Relaxed structures: amorphous Ta37Al35La28 oxide

A learned potential made each cell by melting and quenching, and set its density. DFT then relaxed only the atoms.

A cell of the glass (Al10La8O52Ta10), relaxed in r2SCAN:
80
Lattice="10.3181 0 0 0 10.3181 0 0 0 10.3181" pbc="T T T"
Al 9.13 3.559 0.119
O 4.659 3.08 0.547
O 0.544 3.667 0.527
O 6.833 7.923 0.515
Ta 2.266 8.025 0.7
La 2.189 1.86 0.823
O 4.146 8.196 0.841
Al 5.613 9.094 1.147
La 4.563 5.722 1.206
O 0.258 7.874 1.243
O 10.056 0.835 1.642
O 8.444 2.982 1.638
La 8.43 6.631 1.609
O 1.949 9.757 1.684
O 2.715 4.531 2.26
O 6.381 4.79 2.308
Ta 0.158 9.434 2.359
O 6.02 10.187 2.446
O 2.536 7.103 2.528
O 8.595 8.941 2.514
O 3.536 1.684 2.709
La 5.809 2.442 2.688
Ta 9.457 2.211 3.064
O 5.771 7.232 3.176
Al 7.408 9.828 3.431
O 0.969 1.687 3.729
O 8.063 1.17 3.791
Ta 2.497 5.677 3.755
O 8.243 6.022 3.962
Ta 6.344 5.714 4.108
O 9.355 3.648 4.154
O 4.356 5.059 4.206
O 0.461 8.969 4.183
O 0.75 5.571 4.34
Ta 2.828 1.484 4.473
O 3.097 9.904 4.644
O 6.369 3.786 4.864
O 4.664 1.954 5.018
Al 9.49 5.281 5.018
O 7.261 9.147 4.996
O 2.928 7.198 5.145
Al 1.95 8.636 5.11
O 2.631 3.463 5.191
Al 4.478 3.721 5.415
La 5.121 8.54 5.76
O 5.966 6.337 5.905
O 9.409 6.617 6.29
La 9.129 8.996 6.368
O 2.178 1.222 6.451
O 9.342 4.203 6.52
La 7.508 2.605 6.636
O 1.294 9.05 6.736
O 9.321 1.083 6.876
La 1.068 3.148 6.999
O 4.63 4.255 7.096
O 3.991 9.733 7.496
O 6.536 9.909 7.533
Al 5.708 5.711 7.643
O 7.274 4.854 7.761
Ta 2.208 10.247 7.948
Ta 8.988 5.652 7.963
O 5.758 2.097 8.239
O 5.809 7.449 8.163
O 0.487 5.143 8.414
O 8.464 7.445 8.422
Al 5.114 0.436 8.478
Al 9.451 0.997 8.662
O 0.9 1.106 8.881
O 8.817 2.571 9.049
Ta 4.469 3.315 9.004
Ta 7.051 8.703 8.975
O 3.542 1.234 9.105
O 2.558 3.651 9.065
O 8.669 9.831 9.101
O 5.109 5.106 9.311
O 2.011 8.945 9.387
Al 1.441 4.812 9.837
O 5.77 10 9.946
O 8.737 5.247 10.051
O 2.285 6.243 10.312

A cell of the glass (Al10La8O52Ta10), relaxed in r2SCAN:
80
Lattice="10.3181 0 0 0 10.3181 0 0 0 10.3181" pbc="T T T"
O 4.543 0.508 0.447
O 10.304 4.686 0.55
O 9.218 9.812 0.494
O 3.19 4.612 0.649
O 9.411 7.127 1.174
Ta 0.208 0.757 1.341
O 6.46 2.12 1.348
O 1.535 9.48 1.388
Ta 0.703 6.152 1.498
O 5.18 5.775 1.598
O 6.321 9.522 1.555
Ta 8.149 8.485 1.672
O 2.833 6.812 1.827
O 9.204 1.852 2.04
Al 5.541 0.723 2.229
O 1.698 1.732 2.204
Al 7.693 2.422 2.738
Ta 3.661 5.293 2.848
Al 6.507 5.64 2.77
O 7.393 7.146 2.926
O 1.443 4.914 2.972
O 3.949 0.508 3.141
O 7.413 4.158 3.101
O 8.898 9.358 3.102
O 3.634 3.392 3.193
O 0.523 7.166 3.282
La 2.49 8.677 3.544
O 6.675 1.203 3.609
Ta 2.716 1.869 3.916
O 5.266 5.486 4.052
O 2.972 6.37 4.356
O 1.412 0.292 4.593
O 8.703 2.242 4.75
Ta 0.922 5.791 4.734
O 1.264 2.756 5.025
La 8.611 8.089 5.145
Al 7.464 0.825 5.208
O 9.443 5.49 5.211
Al 10.246 1.391 5.292
La 7.413 4.142 5.54
O 3.766 1.713 5.563
O 6.669 9.551 5.591
O 9.082 0.043 5.835
O 0.872 7.462 5.807
O 3.895 8.648 5.915
O 1.794 4.948 6.276
O 6.597 1.887 6.445
La 4.242 6.208 6.405
O 5.145 4.068 6.531
O 6.851 6.424 6.621
Al 5.334 9.37 6.668
La 2.348 10.269 6.926
O 0.452 1.578 7.036
Al 1.354 3.231 6.97
Ta 4.83 2.335 7.167
O 4.586 0.321 7.699
O 2.849 2.583 7.847
O 8.752 8.042 7.827
La 0.576 6.477 8.016
O 5.812 8.44 8.114
O 0.29 4.065 8.167
Ta 7.297 6.936 8.422
La 9.27 0.261 8.481
O 3.038 6.063 8.481
O 1.348 9.22 8.708
O 8.473 5.522 8.891
O 5.285 2.677 9.04
O 5.558 6.021 9.225
O 6.896 0.42 9.329
O 8.31 2.692 9.412
Al 9.399 4.05 9.451
Al 6.735 2.124 9.92
Ta 5.638 9.453 9.924
O 0.671 1.46 10.034
Ta 3.938 6.223 10.116
O 3.85 8.267 10.113
O 1.406 7.01 10.219
O 7.08 8.025 10.172
Al 2.042 8.674 10.229
La 3.031 2.41 10.304

A cell of the glass (Al9La8O53Ta11), relaxed in r2SCAN:
81
Lattice="10.3812 0 0 0 10.3812 0 0 0 10.3812" pbc="T T T"
Al 1.562 2.458 0.006
Al 4.403 7.82 0.344
Ta 10.206 9.483 0.428
Al 3.067 10.337 0.385
O 7.847 5.523 0.54
O 1.661 9.332 0.542
Al 6.035 5.662 0.62
O 2.871 3.323 0.831
La 1.983 5.413 1.138
O 10.031 5.152 1.261
O 4.487 6.318 1.531
O 0.957 1.825 1.565
O 3.628 0.917 1.769
O 6.846 1.211 1.814
O 4.31 8.716 1.952
O 9.695 9.569 2.214
Al 8.446 5.316 2.258
La 9.016 1.668 2.415
O 6.503 4.933 2.413
Ta 2.488 2.417 2.712
O 2.125 7.085 2.92
O 4.389 3.048 3.093
O 1.976 4.172 3.206
La 5.422 0.102 3.271
O 8.81 3.879 3.307
Ta 3.963 7.327 3.275
O 8.613 6.733 3.356
Ta 5.598 4.182 3.93
O 5.97 7.856 3.867
La 0.086 7.998 4.016
O 4.331 5.673 4.195
O 1.652 1.772 4.262
O 6.702 2.603 4.425
O 3.518 8.743 4.62
O 9.369 1.75 4.842
Ta 7.401 7.278 4.936
O 8.309 9.063 4.93
O 4.52 1.192 5.091
O 7.215 5.212 5.094
Ta 8.566 3.545 5.256
O 0.928 9.834 5.537
La 2.17 4.32 5.622
Al 0.56 1.264 5.762
O 4.912 3.844 5.858
O 10.126 4.207 5.894
O 1.881 6.89 5.906
O 9.344 7.052 6.057
Ta 5.702 1.998 6.234
Ta 2.469 8.792 6.213
O 6.726 0.337 6.33
Al 8.396 10.139 6.387
O 6.465 7.313 6.584
O 1.711 2.139 6.842
O 7.391 3.129 6.813
O 9.449 0.95 7.22
O 3.261 10.172 7.204
O 3.708 7.767 7.49
O 3.033 5.04 7.744
La 5.968 5.214 7.672
O 8.382 8.924 7.72
Al 2.948 1.385 7.805
O 0.986 8.245 7.784
O 4.627 2.02 7.86
Ta 9.539 7.415 7.896
Ta 2.297 6.666 8.21
La 5.857 9.147 8.186
O 8.431 5.842 8.365
Al 8.624 1.472 8.771
O 0.471 6.03 8.857
O 6.995 0.837 9.042
O 2.51 1.223 9.54
O 8.458 3.135 9.519
O 0.602 3.678 9.692
Ta 9.369 4.782 9.788
O 5.61 4.366 9.857
O 2.936 7.021 9.944
O 5.807 7.146 9.859
O 9.491 8.044 9.944
O 4.372 9.509 9.956
O 9.642 0.722 10.078
La 5.61 2.136 10.366

A cell of the glass (Al10La8O52Ta10), relaxed in r2SCAN:
80
Lattice="10.3181 0 0 0 10.3181 0 0 0 10.3181" pbc="T T T"
La 5.83 4.281 0.232
Ta 1.018 8.445 0.157
O 9.972 3.559 0.431
Ta 4.275 7.905 0.584
O 6.647 1.068 1.14
La 3.978 1.006 1.258
O 3.947 3.378 1.262
La 7.984 7.347 1.332
O 0.822 6.957 1.371
O 2.623 8.787 1.423
O 10.14 9.408 1.415
O 3.44 6.301 1.894
O 5.519 8.101 1.972
O 1.331 4.006 2.234
O 7.576 3.392 2.433
Al 7.541 1.634 2.549
O 9.362 1.556 2.499
O 1.857 1.024 2.572
Ta 9.837 3.67 2.553
O 9.017 5.363 2.649
O 6.334 5.855 2.637
Ta 0.349 0.128 2.945
Ta 2.094 7.284 3.011
O 8.459 8.406 3.438
La 3.29 3.911 3.524
Al 5.118 6.99 3.506
Al 7.422 4.819 3.553
O 4.536 1.885 3.69
O 1.055 8.757 3.84
O 3.629 8.072 3.882
O 7.161 1.242 4.228
O 1.608 5.94 4.175
O 9.916 3.475 4.457
O 4.489 5.657 4.608
O 6.048 7.997 4.769
O 0.012 0.353 4.873
Al 5.791 2.19 4.873
O 6.653 3.787 5.004
O 7.947 5.932 5.016
Ta 7.918 7.969 5.131
La 4.357 9.597 5.681
Al 0.63 9.149 5.755
O 9.853 7.741 5.964
La 8.753 1.6 6.134
La 0.269 5.452 6.148
O 3.737 3.583 6.208
O 7.927 9.583 6.235
Al 7.133 4.964 6.292
Al 4.159 5.31 6.322
O 5.383 1.551 6.49
O 2.215 8.763 6.499
O 2.705 1.08 7.039
O 2.69 6.041 6.966
O 8.458 4.245 7.18
O 5.74 5.587 7.165
O 7.536 7.359 7.22
O 10.313 10.065 7.333
O 4.641 8.088 7.492
Al 2.922 7.618 7.66
Ta 4.023 2.475 7.84
O 10.192 2.334 8.044
Ta 8.446 8.895 8.125
Ta 1.216 1.035 8.245
Al 6.013 7.152 8.233
O 0.349 5.038 8.558
O 7.9 0.316 8.661
O 4.171 4.113 8.778
O 5.182 1.701 9.218
O 2.419 2.361 9.15
Ta 9.061 4.131 9.168
O 9.879 8.157 9.249
O 2.477 7.547 9.405
O 7.182 8.244 9.405
O 7.54 2.897 9.469
Al 6.852 1.283 9.694
O 1.449 10.241 9.737
O 5.213 6.584 9.799
O 8.039 5.475 9.961
O 4.597 9.51 10.148
La 2.047 4.533 10.253

A cell of the glass (Al10La7O53Ta11), relaxed in r2SCAN:
81
Lattice="10.3272 0 0 0 10.3272 0 0 0 10.3272" pbc="T T T"
O 3.583 1.265 0.148
La 1.987 3.128 0.103
O 9.213 9.752 0.237
O 8.213 4.318 0.745
La 6.763 7.657 0.885
O 0.549 5.181 1.029
O 5.991 2.602 1.114
O 5.653 10.214 1.088
O 9.268 1.877 1.407
La 2.64 9.333 1.399
O 4.24 6.853 1.599
Ta 7.626 2.904 1.916
O 0.815 7.947 2.127
O 8.666 6.589 2.17
Ta 0.297 6.208 2.643
O 7.151 8.945 2.806
La 9.409 9.679 2.84
O 1.25 0.208 2.982
Ta 5.893 0.005 3.096
O 7.445 1.203 3.06
O 4.137 9.359 3.196
Al 4.56 6.334 3.255
O 6.301 6.5 3.347
O 7.149 3.973 3.367
O 4.251 4.62 3.486
O 9.63 4.567 3.519
O 4.866 1.722 3.635
Ta 7.957 5.695 3.811
O 1.616 5.805 3.949
O 2.232 2.483 4.189
O 9.509 7.083 4.344
Al 1.737 0.78 4.547
Ta 3.993 3.103 4.503
O 3.837 7.162 4.69
Al 4.078 8.951 5.086
O 5.738 9.687 5.086
O 9.701 9.614 5.324
La 0.391 3.733 5.454
Al 2.533 6.238 5.495
O 2.806 10.116 5.481
O 7.927 5.352 5.69
Al 10.072 7.936 5.772
O 2.812 4.484 5.921
O 0.766 1.325 5.958
O 8.944 2.55 6.177
O 4.743 2.905 6.243
Al 9.313 0.776 6.343
O 1.278 7.203 6.3
O 7.481 0.498 6.575
O 6.489 7.506 6.879
O 4.35 8.632 6.962
Al 7.774 6.341 7.116
Ta 6.246 9.528 7.121
O 9.067 7.565 7.183
La 7.013 3.074 7.28
O 5.47 5.173 7.373
O 3.228 6.274 7.489
Al 4.93 6.964 7.619
Ta 3.813 4.204 7.737
La 2.136 0.406 7.794
O 9.636 0.346 8.089
O 2.48 2.821 8.109
O 8.155 5.105 8.341
Al 1.714 7.068 8.259
O 5.268 0.29 8.369
O 0.817 8.656 8.39
O 0.646 5.676 8.668
O 7.41 9.054 8.654
O 5.082 2.923 8.844
Ta 9.284 8.689 8.901
O 7.553 1.7 9.427
O 10.006 3.218 9.412
O 5.268 7.065 9.399
O 3.468 4.836 9.637
Ta 9.501 5.107 9.741
O 2.562 7.589 9.815
O 1.034 1.028 9.945
Ta 9.414 1.348 9.878
O 8.947 7.094 9.911
Ta 5.385 1.409 9.99
Al 3.83 6.48 10.245

A cell of the glass (Al10La8O52Ta10), relaxed in r2SCAN:
80
Lattice="10.3181 0 0 0 10.3181 0 0 0 10.3181" pbc="T T T"
O 1.125 1.486 0.279
O 0.343 7.418 0.282
O 3.051 7.643 0.291
Al 9.308 6.33 0.472
O 7.277 4.223 0.61
Al 1.807 6.516 0.587
O 8.736 1.848 0.823
O 5.333 8.745 0.805
La 7.779 9.59 0.943
O 4.169 0.663 1.119
O 5.342 5.968 1.308
O 8.04 7.193 1.342
La 4.984 3.506 1.431
O 9.862 4.95 1.481
O 2.097 3.544 1.697
Ta 8.323 3.347 1.901
Al 6.822 6.276 2.225
O 2.202 9.375 2.222
O 1.799 6.3 2.363
Ta 4.459 9.586 2.466
O 6.864 2.446 2.675
La 1.793 1.375 2.793
Ta 0.815 4.606 2.995
O 6.227 9.946 2.987
O 9.957 3.069 3.109
O 7.675 4.95 3.067
Al 2.187 7.862 3.12
O 3.977 7.796 3.374
O 4.355 2.868 3.707
O 6.465 7.107 3.808
O 3.847 0.247 3.979
O 1.98 3.737 4.329
O 0.198 5.719 4.386
La 6.152 1.311 4.666
O 1.521 8.103 4.722
O 5.272 4.923 4.776
O 0.876 0.848 4.934
Ta 4.917 6.83 4.9
Ta 3.66 3.824 5.192
La 8.161 5.711 5.155
O 3.106 5.966 5.321
O 8.354 1.118 5.485
O 4.615 8.384 6.03
O 3.581 2.052 6.12
Ta 1.334 6.728 6.103
La 2.607 9.994 6.138
Ta 9.993 1.385 6.356
O 0.09 3.174 6.519
O 6.252 6.577 6.515
O 9.872 6.403 6.752
O 6.012 1.71 7.143
O 8.253 4.35 7.075
O 4.184 4.184 7.16
O 7.097 9.476 7.182
O 1.827 7.974 7.347
O 1.617 5.145 7.35
O 0.83 0.361 7.544
Ta 5.895 8.16 7.636
Ta 9.975 4.62 7.87
Al 7.218 0.745 8.001
Ta 4.325 2.318 8.027
O 8.809 1.428 8.155
Al 3.004 4.909 8.515
O 3.681 0.682 8.706
La 6.62 4.936 8.706
O 4.479 8.745 8.724
O 2.842 3.155 9.034
O 4.363 5.875 9.067
O 9.015 5.614 9.214
O 6.532 7.291 9.193
O 0.015 3.269 9.251
O 5.42 2.992 9.43
O 6.491 0.29 9.561
Al 9.78 1.486 9.731
La 1.451 9.398 9.681
O 1.822 5.109 9.929
Al 4.815 10.127 9.894
O 9.596 9.989 10
Al 1.55 3.263 10.267
Al 4.75 7.16 10.286
